Relaxed structures from a DFT study of a free-standing 1.12 nm thick (111) film of CoSi2 (Fm-3m); 11 atomic layers, both faces Si-terminated and cut 1.53 Å above the next Si layer

They can include metastable forms, forms that only their symmetry keeps from distorting, and reference structures, such as a clean host or a free molecule. Many lattices were held, and may come from another functional.

A film (3 Co and 8 Si atoms), relaxed in PBEsol:
11
Lattice="3.757 0 0 1.8785 3.2536 0 0 0 25.7" pbc="T T F"
Si 3.757 2.169 7.426
Si 0 0 8.886
Co 3.757 2.169 9.727
Si 1.878 1.085 10.561
Si 3.757 2.169 12.047
Co 1.878 1.085 12.85
Si 0 0 13.653
Si 1.878 1.085 15.139
Co 0 0 15.973
Si 3.757 2.169 16.814
Si 0 0 18.274

A film (3 Co and 8 Si atoms), relaxed in r2SCAN:
11
Lattice="3.757 0 0 1.8785 3.2536 0 0 0 25.7" pbc="T T F"
Si 3.757 2.169 7.45
Si 0 0 8.87
Co 3.757 2.169 9.734
Si 1.878 1.085 10.566
Si 3.757 2.169 12.053
Co 1.878 1.085 12.85
Si 0 0 13.647
Si 1.878 1.085 15.134
Co 0 0 15.966
Si 3.757 2.169 16.83
Si 0 0 18.25
